Relaxed structures from a DFT study of a Si dangling bond (backed by one Ge, one O and one Si) near the interface of HfO2/SiO2 on Si0.75Ge0.25(001) strained to Si

They can include metastable forms and reference structures, such as a clean host or a free molecule. Learned potentials proposed many of the starting structures, and made any amorphous part.

A reaction's end (Ge22H5Hf33O130Si100, net moment 1 μB), relaxed in r2SCAN:
290
Lattice="10.8885 0 0 0 10.8885 0 1.0626 -0.3853 38.1647" pbc="T T T"
O 2.835 2.772 0.079
O 8.302 8.142 0.125
Si 4.042 3.868 0.221
Si 9.469 9.276 0.199
Si 1.587 1.754 0.326
Si 1.991 7.063 0.292
Si 4.061 9.395 0.275
Si 7.198 6.986 0.398
Si 7.496 1.807 0.485
Si 9.135 3.577 0.482
Ge 2.819 0.062 1.538
Si 0.235 8.143 1.496
Si 8.507 0.056 1.632
Si 5.669 2.779 1.604
Si 3.063 5.512 1.635
Ge 5.579 8.185 1.624
Ge 8.295 5.395 1.729
Ge 0.058 2.759 1.761
Si 4.285 1.381 2.932
Ge 1.548 4.218 2.989
Si 9.799 6.796 2.956
Si 1.51 9.528 2.964
Ge 7.009 9.62 2.962
Si 6.906 4.096 3.129
Si 4.326 6.812 3.105
Si 9.756 1.299 3.17
Ge 2.921 2.742 4.349
Ge 8.39 8.165 4.339
Si 5.602 0.047 4.365
Si 8.334 2.718 4.421
Si 0.192 5.513 4.426
Si 2.901 8.205 4.361
Si 0.246 -0.041 4.464
Si 5.639 5.476 4.508
Si 6.962 1.373 5.747
Si 1.555 6.86 5.746
Si 1.576 1.375 5.793
Si 4.246 4.109 5.778
Si 9.723 4.102 5.769
Si 7.029 6.837 5.814
Si 9.726 9.525 5.768
Si 4.273 9.555 5.758
Ge 8.341 0.009 7.131
Ge 5.596 2.719 7.14
Si 11.084 2.738 7.149
Si 2.952 0.049 7.153
Ge 2.893 5.488 7.151
Si 8.397 5.477 7.157
Si 5.644 8.202 7.154
Ge 11.055 8.152 7.16
Si 9.721 1.378 8.518
Si 1.529 4.112 8.535
Ge 6.987 4.126 8.526
Si 4.302 6.829 8.531
Ge 1.552 9.578 8.527
Si 4.274 1.369 8.581
Si 9.706 6.803 8.587
Si 6.992 9.541 8.556
Si 5.669 0.022 9.934
Si 11.022 0.01 9.901
Ge 8.339 2.704 9.94
Si 2.929 2.798 9.887
Si 11.075 5.449 9.935
Si 5.623 5.48 9.924
Ge 2.941 8.183 9.937
Si 8.347 8.191 9.933
Si 1.532 1.406 11.126
Si 4.298 4.124 11.325
Si 9.686 4.114 11.275
Si 1.539 6.816 11.3
Si 6.963 6.84 11.282
Si 9.682 9.548 11.345
Si 4.339 9.555 11.294
Si 6.978 1.345 11.387
Ge 2.939 0.123 12.505
Ge 11.025 2.652 12.546
Si 5.642 2.748 12.74
Si 2.955 5.536 12.65
Ge 8.327 5.49 12.678
Si 11.091 8.192 12.675
Si 8.304 -0.034 12.786
Ge 5.649 8.179 12.758
Ge 1.542 4.082 13.854
Si 1.627 9.62 13.878
Si 9.729 1.313 14.065
Si 4.269 1.359 14.065
Si 6.974 4.115 14.129
Si 9.734 6.863 14.068
Ge 7.002 9.521 14.361
Si 3.979 6.751 14.454
Si 2.618 2.525 15.224
Si 10.9 5.214 15.22
Si 0.517 0.194 15.303
Si 8.68 2.978 15.308
Si 3.251 8.849 15.371
Si 5.048 10.467 15.406
Si 5.847 5.74 15.459
H 3.038 6.077 15.46
Si 8.25 7.841 15.628
O 1.54 1.4 15.73
O 9.794 4.103 15.778
O 7.062 6.754 15.857
H 0.757 5.813 16.343
O 8.126 2.225 16.649
O 3.057 3.309 16.577
O 11.153 10.277 16.718
H 5.3 0.02 16.808
O 2.462 8.725 16.837
O 5.216 5.343 16.905
O 8.883 8.064 17.132
Si 1.243 9.395 17.691
Si 2.589 3.385 18.123
Si 7.867 2.683 18.179
O 6.454 3.471 18.185
O 1.065 3.978 18.233
O 10.024 5.903 18.18
Si 5.329 4.618 18.325
Si 9.778 7.494 18.371
O 11.204 8.256 18.372
O 9.232 3.45 18.649
O 2.677 1.905 18.745
O 3.818 4.224 18.802
Si 10.5 4.479 18.816
O 1.914 10.281 18.865
O 7.535 1.411 19.093
O 5.951 5.569 19.48
Si 2.052 0.775 19.697
O 9.007 7.738 19.807
O 11.444 1.31 20.069
O 6.685 10.037 20.151
Si 7.554 0.51 20.419
O 10.725 4.711 20.39
O 9.143 0.221 20.658
O 2.922 0.577 21.04
Si 6.394 5.168 20.988
Si 10.4 1.026 21.243
O 7.837 4.508 21.255
Si 9.201 7.98 21.403
Hf 6.006 8.774 21.482
O 5.287 4.135 21.611
O 6.391 6.64 21.693
O 7.066 1.206 21.788
O 3.258 5.741 21.834
O 10.37 8.941 21.771
Hf 9.723 4.452 22.004
O 10.033 2.404 22.092
O 4.152 8.213 22.051
O 9.326 6.565 22.249
O 7.862 8.555 22.234
O 2.845 3.131 22.337
O 1.554 7.68 22.321
Si 3.89 4.347 22.363
O 11.079 0.274 22.51
Si 3.018 7.168 22.54
O 5.404 10.257 22.736
Hf 3.139 1.022 22.954
O 11.298 4.807 23.317
Hf 0.702 9.22 23.298
Hf 7.589 6.623 23.509
O 2.595 9.939 23.454
Hf 6.579 0.84 23.684
O 4.899 1.939 23.739
O 1.595 1.804 23.918
O 3.844 4.581 24.021
O 6.474 4.992 23.988
Hf 10.439 1.526 24.136
O 8.865 4.851 24.123
O 8.409 1.962 24.17
O 3.352 7.19 24.215
O 5.885 7.602 24.212
Hf 1.848 3.818 24.346
Hf 4.446 9.181 24.291
O 11.469 7.813 24.831
Hf 10.435 6.019 24.906
O 10.637 10.582 24.9
O 8.739 7.441 24.959
O 6.223 10.139 25.049
O 3.716 0.324 25.224
Hf 7.505 3.589 25.178
Hf 5.043 5.908 25.151
O 10.997 3.065 25.428
O 1.384 5.466 25.641
O 6.578 1.66 25.702
Hf 4.541 2.185 25.879
O 2.718 2.999 26.072
O 5.59 3.997 26.099
Hf 2.162 7.304 26.178
O 3.719 8.761 26.195
O 6.703 6.258 26.488
O 3.765 6.01 26.676
O 8.603 9.754 26.686
O 9.791 5.979 26.779
Hf 6.82 -0.258 26.914
O 1.453 0.761 27.011
Hf 8.3 7.573 26.951
O 1.283 9.105 27.034
Hf 10.522 10.402 26.955
O 7.998 3.742 27.07
Hf 3.021 10.462 27.067
O 9.921 1.436 27.19
Hf 0.94 2.7 27.324
O 4.691 0.881 27.514
O 6.491 8.805 27.716
Hf 6.51 4.901 28.056
O 1.95 6.891 28.238
O 9.975 7.933 28.184
O 7.264 1.119 28.349
O 10.388 3.896 28.367
Hf 8.876 2.477 28.538
O 2.238 3.779 28.485
O 4.902 3.659 28.621
Hf 3.382 5.456 28.659
O 8.023 6.158 28.713
Hf 9.954 5.837 28.916
O 5.226 6.376 29.012
O 2.77 9.708 29.03
O 10.618 10.32 29.037
Hf 0.835 8.496 29.141
Hf 5.595 1.866 29.362
O 0.921 1.852 29.507
Hf 5.762 8.316 29.547
O 7.297 3.452 29.562
O 5.409 10.473 29.822
O 3.726 1.494 30.055
O 11.068 6.921 30.277
O 9.275 1.865 30.434
Hf 2.353 2.954 30.362
O 2.903 5.098 30.544
O 7.38 8.192 30.523
Hf 10.896 0.475 30.746
Hf 3.606 10.35 30.681
O 9.532 4.653 30.894
O 4.399 8.456 31.048
O 0.914 9.346 31.049
O 5.845 2.491 31.396
Hf 7.924 3.228 31.553
O 1.943 0.842 31.759
O 1.047 3.673 31.812
Si 10.569 4.489 32.113
Si 7.704 8.389 32.093
O 3.493 3.363 32.232
O 7.065 4.914 32.223
Hf 11.157 7.853 32.3
O 9.875 0.078 32.437
O 2.384 7.197 32.418
O 9.164 7.826 32.361
O 7.455 9.936 32.467
Hf 2.505 5.169 32.617
Si 4.826 2.585 32.67
O 7.798 1.689 32.786
O 11.225 5.798 32.783
O 6.491 7.575 32.906
O 3.205 9.822 32.86
O 4.257 1.101 33.041
Si 8.4 0.23 33.078
Si 2.743 0.461 33.148
O 4.714 5.927 33.094
Hf 4.046 7.936 33.116
O 9.742 3.571 33.209
Si 6.364 5.922 33.238
O 5.434 3.308 34.002
O 11.189 8.711 34.089
O 1.915 0.768 34.463
O 2.428 5.174 34.58
O 8.251 0.047 34.702
O 7.175 5.823 34.652
Si 9.964 3.42 34.871
O 3.406 7.588 34.974
O 11.493 2.872 35.205
O 8.773 2.491 35.411
O 9.626 4.9 35.412
O 9.248 7.456 35.392
O 3.475 2.532 35.477
Si 5.102 2.786 35.528
Si 10.747 8.125 35.518
Si 1.942 1.952 35.58
Si 8.477 6.047 35.608
Si 2.427 6.427 35.598
Si 7.791 1.223 35.708
O 6.178 1.55 35.663
O 11.809 6.96 35.879
O 5.436 3.782 36.778
O 10.805 9.201 36.766
O 1.845 1.264 37.044
O 2.834 5.853 37.068
O 7.862 5.973 37.11
O 8.112 0.759 37.212
H 5.776 9.583 37.234
H 10.698 3.628 37.33
O 4.007 7.913 37.965

A reaction's end (Ge22H5Hf33O130Si100, net moment 1 μB), relaxed in r2SCAN:
290
Lattice="10.8885 0 0 0 10.8885 0 1.0626 -0.3853 38.1647" pbc="T T T"
O 2.835 2.772 0.081
O 8.302 8.142 0.128
Si 4.042 3.867 0.225
Si 9.47 9.275 0.202
Si 1.587 1.755 0.329
Si 1.991 7.062 0.295
Si 4.061 9.395 0.282
Si 7.198 6.986 0.402
Si 7.496 1.807 0.488
Si 9.135 3.578 0.487
Ge 2.818 0.062 1.543
Si 0.235 8.142 1.501
Si 8.507 0.056 1.636
Si 5.669 2.778 1.609
Si 3.062 5.511 1.641
Ge 5.58 8.186 1.63
Ge 8.294 5.395 1.735
Ge 0.059 2.76 1.766
Si 4.285 1.381 2.939
Ge 1.548 4.217 2.999
Si 9.798 6.796 2.963
Si 1.51 9.527 2.971
Ge 7.01 9.62 2.97
Si 6.905 4.096 3.135
Si 4.326 6.813 3.111
Si 9.756 1.299 3.176
Ge 8.392 8.166 4.349
Si 5.603 0.047 4.374
Ge 2.922 2.742 4.359
Si 8.334 2.718 4.428
Si 0.19 5.513 4.436
Si 2.901 8.206 4.37
Si 0.247 -0.04 4.471
Si 5.64 5.478 4.515
Si 1.577 1.373 5.804
Si 6.963 1.374 5.756
Si 4.247 4.111 5.787
Si 9.721 4.101 5.78
Si 7.03 6.836 5.824
Si 1.554 6.861 5.757
Si 9.729 9.525 5.777
Si 4.274 9.555 5.769
Ge 8.343 0.008 7.139
Ge 5.6 2.724 7.149
Si 2.953 0.049 7.167
Si 11.083 2.738 7.159
Ge 2.891 5.487 7.161
Si 8.396 5.477 7.173
Si 5.644 8.2 7.165
Ge 11.057 8.155 7.175
Si 9.723 1.376 8.527
Si 1.526 4.112 8.548
Ge 6.986 4.127 8.548
Si 4.301 6.826 8.543
Ge 1.557 9.576 8.547
Si 4.277 1.378 8.589
Si 9.711 6.802 8.601
Si 6.995 9.539 8.563
Si 5.675 0.032 9.932
Si 11.021 0.011 9.916
Si 2.927 2.801 9.901
Si 5.612 5.476 9.948
Si 8.344 8.183 9.944
Ge 8.35 2.707 9.955
Si 11.081 5.452 9.955
Ge 2.948 8.178 9.957
Si 1.533 1.411 11.142
Si 9.69 4.12 11.299
Si 1.547 6.81 11.334
Si 6.966 6.833 11.294
Si 4.358 9.565 11.289
Si 6.986 1.347 11.393
Si 4.279 4.125 11.36
Si 9.682 9.541 11.351
Ge 2.936 0.108 12.502
Ge 11.046 2.677 12.574
Si 5.633 2.736 12.746
Si 2.956 5.546 12.725
Ge 8.312 5.473 12.704
Si 11.082 8.181 12.688
Si 8.321 -0.029 12.789
Ge 5.667 8.196 12.755
Ge 1.55 4.097 13.94
Si 1.626 9.604 13.879
Si 4.27 1.333 14.059
Si 9.748 1.309 14.06
Si 9.729 6.852 14.088
Si 6.944 4.095 14.157
Si 4.221 6.925 14.201
Ge 7.027 9.528 14.353
Si 2.639 2.495 15.239
Si 0.525 0.182 15.307
Si 8.647 2.926 15.308
Si 10.856 5.202 15.275
Si 3.256 8.804 15.35
Si 5.054 10.438 15.391
Si 5.823 5.76 15.455
Si 8.242 7.833 15.63
O 1.552 1.379 15.745
O 9.737 4.077 15.769
O 7.052 6.748 15.885
O 3.107 3.257 16.593
O 8.143 2.148 16.658
O 11.163 10.265 16.722
H 5.281 -0.011 16.799
O 2.493 8.741 16.83
O 5.117 5.409 16.884
H 2.042 6.033 17.006
O 8.896 8.052 17.127
H 2.735 6.191 17.223
Si 1.264 9.388 17.687
O 6.476 3.541 18.037
Si 2.611 3.352 18.128
O 10.091 5.887 18.117
Si 7.854 2.697 18.153
O 1.073 3.923 18.218
Si 5.319 4.639 18.281
Si 9.809 7.472 18.346
O 11.231 8.239 18.357
O 9.226 3.455 18.622
O 2.705 1.882 18.767
O 3.836 4.201 18.805
Si 10.515 4.459 18.788
O 1.922 10.265 18.875
O 7.445 1.501 19.135
O 5.957 5.56 19.453
Si 2.064 0.756 19.712
O 9.035 7.69 19.785
O 0.572 1.305 20.076
O 6.673 10.062 20.144
Si 7.536 0.539 20.417
O 10.723 4.709 20.362
O 9.135 0.255 20.593
Si 6.392 5.175 20.968
O 2.926 0.555 21.057
Si 10.388 1.032 21.226
O 7.838 4.522 21.242
Si 9.214 7.97 21.377
Hf 6.006 8.79 21.474
O 5.289 4.141 21.599
O 6.385 6.648 21.671
O 10.379 8.942 21.732
O 7.084 1.198 21.813
O 3.259 5.744 21.824
Hf 9.728 4.456 21.984
O 4.152 8.219 22.042
O 10.024 2.41 22.077
O 9.338 6.567 22.244
O 7.87 8.552 22.199
O 2.856 3.128 22.333
O 1.554 7.681 22.311
Si 3.894 4.351 22.355
O 11.033 0.268 22.505
Si 3.019 7.172 22.529
O 5.401 10.263 22.739
Hf 3.149 1.022 22.965
O 11.299 4.804 23.302
Hf 0.694 9.22 23.282
Hf 7.588 6.622 23.488
O 2.585 9.939 23.456
Hf 6.581 0.838 23.701
O 4.908 1.949 23.748
O 1.586 1.802 23.897
O 3.844 4.589 24.012
O 6.474 4.998 23.979
Hf 10.432 1.526 24.128
O 8.864 4.85 24.109
O 8.407 1.966 24.174
O 3.352 7.195 24.205
O 5.886 7.605 24.196
Hf 1.848 3.817 24.334
Hf 4.442 9.179 24.285
O 11.463 7.815 24.817
Hf 10.431 6.019 24.892
O 8.731 7.439 24.945
O 10.636 10.585 24.897
Hf 5.044 5.914 25.143
O 6.218 10.136 25.056
O 3.715 0.33 25.214
Hf 7.505 3.595 25.172
O 10.999 3.066 25.42
O 1.382 5.469 25.626
O 6.581 1.659 25.712
Hf 4.545 2.189 25.886
O 2.718 2.998 26.059
O 5.59 4.002 26.089
Hf 2.157 7.305 26.168
O 3.717 8.761 26.187
O 6.7 6.261 26.483
O 3.761 6.012 26.666
O 8.6 9.756 26.682
O 9.79 5.982 26.767
Hf 6.816 -0.258 26.921
Hf 8.298 7.573 26.941
Hf 10.52 10.405 26.95
O 1.453 0.762 27.007
O 1.28 9.106 27.026
O 7.997 3.745 27.065
Hf 3.018 10.462 27.061
O 9.921 1.439 27.189
Hf 0.938 2.702 27.316
O 4.69 0.874 27.512
O 6.492 8.802 27.717
Hf 6.509 4.902 28.05
O 1.944 6.89 28.228
O 9.974 7.933 28.176
O 7.266 1.118 28.354
O 10.389 3.9 28.36
Hf 8.876 2.481 28.536
O 2.24 3.777 28.477
O 4.904 3.652 28.608
Hf 3.377 5.457 28.65
O 8.023 6.16 28.705
Hf 9.955 5.842 28.908
O 5.223 6.373 29.007
O 2.769 9.708 29.023
O 10.618 10.321 29.033
Hf 0.833 8.499 29.136
Hf 5.596 1.866 29.364
O 0.921 1.854 29.504
Hf 5.761 8.313 29.547
O 7.297 3.456 29.56
O 5.407 10.471 29.819
O 3.726 1.494 30.053
O 11.066 6.925 30.272
O 9.276 1.869 30.431
Hf 2.353 2.956 30.358
O 2.902 5.099 30.537
O 7.378 8.19 30.524
Hf 10.896 0.477 30.743
Hf 3.603 10.349 30.677
O 9.533 4.655 30.89
O 4.396 8.456 31.045
O 0.918 9.349 31.044
O 5.846 2.494 31.395
Hf 7.925 3.232 31.551
O 1.943 0.845 31.757
O 1.048 3.676 31.808
Si 10.57 4.492 32.11
Si 7.705 8.391 32.093
O 3.495 3.367 32.228
O 7.066 4.917 32.224
Hf 11.158 7.857 32.298
O 9.875 0.079 32.433
O 2.385 7.2 32.416
O 9.165 7.829 32.359
O 7.456 9.939 32.465
Hf 2.507 5.172 32.614
Si 4.827 2.59 32.67
O 7.8 1.693 32.783
O 11.227 5.801 32.778
O 6.492 7.578 32.908
O 3.207 9.826 32.857
O 4.257 1.105 33.042
Si 8.401 0.233 33.076
Si 2.744 0.464 33.146
O 4.715 5.93 33.092
Hf 4.046 7.939 33.116
O 9.745 3.575 33.207
Si 6.365 5.925 33.239
O 5.433 3.311 34.002
O 11.189 8.711 34.089
O 1.916 0.77 34.462
O 2.43 5.177 34.576
O 8.252 0.05 34.7
O 7.175 5.825 34.654
Si 9.966 3.423 34.87
O 3.407 7.59 34.973
O 11.495 2.875 35.205
O 8.775 2.494 35.408
O 9.627 4.902 35.412
O 9.248 7.458 35.393
O 3.476 2.534 35.478
Si 5.103 2.788 35.529
Si 10.747 8.126 35.519
Si 1.944 1.954 35.581
Si 8.478 6.048 35.61
Si 2.428 6.429 35.597
Si 7.793 1.226 35.708
O 6.18 1.553 35.661
O 11.809 6.96 35.877
O 5.437 3.782 36.782
O 10.806 9.2 36.768
O 1.846 1.266 37.045
O 2.835 5.856 37.068
O 7.863 5.974 37.112
O 8.114 0.763 37.213
H 5.776 9.584 37.24
H 10.697 3.628 37.334
O 4.008 7.913 37.97

A reaction's end (Ge22H5Hf33O130Si100, net moment 1 μB), relaxed in r2SCAN:
290
Lattice="10.8885 0 0 0 10.8885 0 1.0626 -0.3853 38.1647" pbc="T T T"
O 2.846 2.761 0.126
Si 4.051 3.86 0.215
O 8.315 8.132 0.165
Si 9.481 9.266 0.183
Si 1.593 1.745 0.325
Si 2.002 7.048 0.269
Si 4.078 9.387 0.269
Si 7.208 6.973 0.39
Si 7.506 1.795 0.467
Si 9.15 3.567 0.474
Ge 2.832 0.05 1.543
Si 0.251 8.132 1.49
Si 8.52 0.049 1.629
Si 5.686 2.77 1.605
Si 3.07 5.504 1.635
Ge 5.592 8.176 1.631
Ge 8.307 5.378 1.732
Ge 0.064 2.749 1.773
Si 4.301 1.369 2.926
Si 9.815 6.783 2.944
Ge 1.561 4.207 2.986
Si 1.522 9.512 2.963
Ge 7.025 9.61 2.957
Si 6.919 4.083 3.132
Si 4.335 6.801 3.103
Si 9.765 1.285 3.173
Ge 8.407 8.151 4.344
Si 5.617 0.034 4.373
Ge 2.936 2.728 4.356
Si 8.347 2.705 4.431
Si 0.2 5.497 4.434
Si 2.913 8.192 4.369
Si 5.651 5.465 4.51
Si 0.261 10.834 4.466
Si 1.569 6.841 5.748
Si 1.591 1.358 5.795
Si 6.979 1.356 5.751
Si 4.262 4.096 5.778
Si 9.737 4.085 5.776
Si 7.044 6.821 5.814
Si 4.288 9.539 5.762
Si 9.745 9.508 5.766
Ge 8.357 -0.013 7.141
Ge 5.614 2.707 7.148
Si 2.968 0.032 7.164
Si 0.213 2.721 7.159
Ge 2.906 5.468 7.165
Si 8.41 5.461 7.169
Ge 11.07 8.135 7.172
Si 5.661 8.184 7.164
Si 9.738 1.357 8.52
Si 1.545 4.089 8.549
Ge 7.001 4.109 8.536
Si 4.321 6.807 8.538
Ge 1.573 9.555 8.534
Si 4.294 1.358 8.583
Si 9.724 6.784 8.595
Si 7.01 9.518 8.563
Si 5.69 0.015 9.935
Si 11.037 -0.015 9.913
Si 2.952 2.779 9.906
Si 8.361 8.161 9.949
Ge 8.358 2.683 9.955
Si 11.095 5.432 9.952
Si 5.634 5.454 9.953
Ge 2.964 8.161 9.957
Si 1.558 1.375 11.126
Si 9.698 4.098 11.284
Si 1.565 6.79 11.322
Si 6.988 6.806 11.298
Si 4.376 9.543 11.285
Si 9.697 9.522 11.349
Si 6.998 1.328 11.398
Si 4.314 4.097 11.364
Ge 2.957 0.086 12.522
Ge 11.058 2.637 12.547
Ge 8.325 5.439 12.724
Si 2.979 5.521 12.707
Si 11.097 8.156 12.683
Si 8.332 -0.049 12.793
Si 5.664 2.716 12.779
Ge 5.681 8.172 12.761
Ge 1.558 4.059 13.872
Si 1.65 9.565 13.874
Si 9.771 1.286 14.047
Si 4.287 1.313 14.085
Si 9.746 6.824 14.077
Si 6.98 4.066 14.203
Si 4.234 6.895 14.195
Ge 7.032 9.508 14.35
Si 2.628 2.492 15.236
Si 10.922 5.186 15.246
Si 0.54 0.144 15.301
Si 8.723 2.907 15.348
Si 3.258 8.755 15.374
Si 5.059 10.407 15.419
Si 5.828 5.742 15.485
Si 8.258 7.817 15.628
O 1.555 1.356 15.707
O 9.827 4.058 15.771
O 7.072 6.729 15.855
H 0.821 5.793 16.335
O 3.028 3.305 16.567
O 8.248 2.085 16.67
O 11.181 10.217 16.693
H 5.315 -0.048 16.82
O 2.467 8.644 16.821
O 5.09 5.443 16.895
O 8.915 8.077 17.095
Si 1.268 9.349 17.697
O 6.435 3.471 17.77
Si 7.828 2.699 18.13
Si 2.562 3.365 18.129
O 10.032 5.897 18.098
O 1.043 3.974 18.221
Si 5.326 4.566 18.242
Si 9.785 7.477 18.35
O 11.221 8.219 18.359
O 9.173 3.501 18.592
O 2.626 1.877 18.712
O 3.831 4.168 18.769
Si 10.469 4.487 18.803
O 1.932 10.264 18.835
O 7.375 1.604 19.19
O 6.08 5.308 19.441
H 5.446 7.92 19.47
Si 2.009 0.759 19.697
O 8.996 7.713 19.751
O 11.386 1.267 20.021
O 6.58 10.207 20.228
O 10.677 4.736 20.363
Si 7.466 0.634 20.488
O 9.063 0.316 20.613
O 2.849 0.592 21.042
Si 6.383 5.042 21.006
Hf 5.887 8.588 21.107
Si 10.35 1.044 21.226
O 7.825 4.411 21.317
Si 9.14 7.974 21.358
O 5.235 4.059 21.616
O 6.315 6.53 21.654
O 10.297 8.942 21.747
O 3.316 5.807 21.817
O 7.048 1.329 21.869
Hf 9.712 4.468 22.024
O 10.043 2.432 22.076
O 7.732 8.485 22.058
O 9.287 6.566 22.209
O 4.19 8.312 22.16
O 2.797 3.174 22.346
O 1.582 7.756 22.255
Si 3.86 4.376 22.377
O 10.994 0.272 22.493
Si 3.027 7.219 22.545
O 4.998 10.643 22.817
Hf 3.201 1.005 22.957
O 11.293 4.839 23.313
Hf 0.656 9.237 23.275
Hf 7.531 6.667 23.462
O 2.503 9.987 23.531
Hf 6.446 0.918 23.704
O 1.575 1.801 23.927
O 4.853 2.146 23.859
O 3.793 4.646 24.024
O 6.452 5.023 23.985
Hf 10.423 1.54 24.123
O 8.846 4.872 24.105
O 8.399 2.02 24.203
O 3.314 7.215 24.212
O 5.866 7.609 24.238
Hf 4.456 9.235 24.234
Hf 1.83 3.806 24.332
O 11.438 7.819 24.794
Hf 10.41 6.027 24.898
O 8.703 7.451 24.935
O 10.598 10.595 24.896
O 6.269 10.132 24.963
Hf 5.022 5.941 25.148
Hf 7.497 3.62 25.163
O 3.734 0.389 25.267
O 10.966 3.096 25.425
O 1.352 5.49 25.648
O 6.549 1.663 25.743
Hf 4.517 2.25 25.952
O 2.679 3.039 26.092
O 5.584 4.047 26.114
Hf 2.141 7.331 26.139
O 3.692 8.795 26.15
O 6.678 6.282 26.511
O 3.74 6.041 26.676
O 8.581 9.756 26.691
O 9.743 5.988 26.77
Hf 6.799 -0.237 26.863
Hf 8.27 7.581 26.926
Hf 10.501 10.418 26.934
O 1.43 0.778 27.017
O 1.251 9.114 27.019
Hf 3.008 10.478 27.038
O 7.973 3.744 27.075
O 9.904 1.449 27.189
Hf 0.906 2.719 27.301
O 4.683 0.862 27.557
O 6.441 8.834 27.703
Hf 6.476 4.898 28.044
O 1.917 6.903 28.228
O 9.95 7.929 28.184
O 7.256 1.089 28.355
O 10.357 3.901 28.373
Hf 8.842 2.478 28.522
O 2.198 3.798 28.496
O 4.874 3.612 28.586
Hf 3.337 5.479 28.635
O 7.994 6.148 28.726
Hf 9.921 5.848 28.896
O 5.19 6.371 29.015
O 2.758 9.695 29.01
O 10.597 10.324 29.035
Hf 0.813 8.502 29.117
Hf 5.576 1.828 29.355
O 0.906 1.856 29.53
Hf 5.736 8.321 29.526
O 7.26 3.435 29.566
O 5.379 10.467 29.861
O 3.702 1.483 30.079
O 11.041 6.93 30.281
O 9.247 1.862 30.436
Hf 2.346 2.958 30.35
O 2.902 5.109 30.547
O 7.353 8.203 30.515
Hf 10.874 0.481 30.731
Hf 3.559 10.336 30.67
O 9.505 4.642 30.915
O 4.372 8.44 31.048
O 0.925 9.349 31.038
O 5.832 2.472 31.411
Hf 7.902 3.216 31.533
O 1.925 0.836 31.784
O 1.041 3.683 31.809
Si 10.556 4.487 32.116
Si 7.686 8.4 32.079
O 3.482 3.367 32.241
O 7.06 4.905 32.237
Hf 11.141 7.852 32.263
O 9.865 0.07 32.44
O 2.366 7.199 32.426
O 9.147 7.846 32.362
O 7.433 9.945 32.471
Hf 2.488 5.17 32.593
Si 4.811 2.584 32.673
O 7.798 1.701 32.816
O 11.206 5.8 32.786
O 6.484 7.577 32.905
O 3.206 9.822 32.878
Si 8.392 0.231 33.071
O 4.239 1.117 33.098
O 4.709 5.927 33.102
Hf 4.04 7.935 33.089
Si 2.734 0.457 33.157
O 9.761 3.562 33.233
Si 6.357 5.926 33.232
O 5.423 3.31 34.011
O 11.192 8.695 34.083
O 1.912 0.758 34.486
O 2.416 5.164 34.575
O 8.25 0.039 34.705
O 7.17 5.829 34.657
Si 9.969 3.415 34.876
O 3.409 7.588 34.979
O 11.494 2.87 35.247
O 8.788 2.485 35.448
O 9.622 4.889 35.441
O 9.253 7.449 35.417
O 3.475 2.528 35.526
Si 5.101 2.781 35.522
Si 10.757 8.111 35.502
Si 1.943 1.947 35.586
Si 8.476 6.04 35.599
Si 2.432 6.423 35.574
Si 7.794 1.219 35.698
O 6.183 1.554 35.685
O 11.818 6.96 35.909
O 5.437 3.775 36.788
O 10.803 9.193 36.764
O 1.845 1.257 37.063
O 2.847 5.842 37.057
O 7.86 5.97 37.114
O 8.107 0.741 37.214
H 5.795 9.579 37.233
H 10.739 3.644 37.344
O 4.027 7.902 37.98
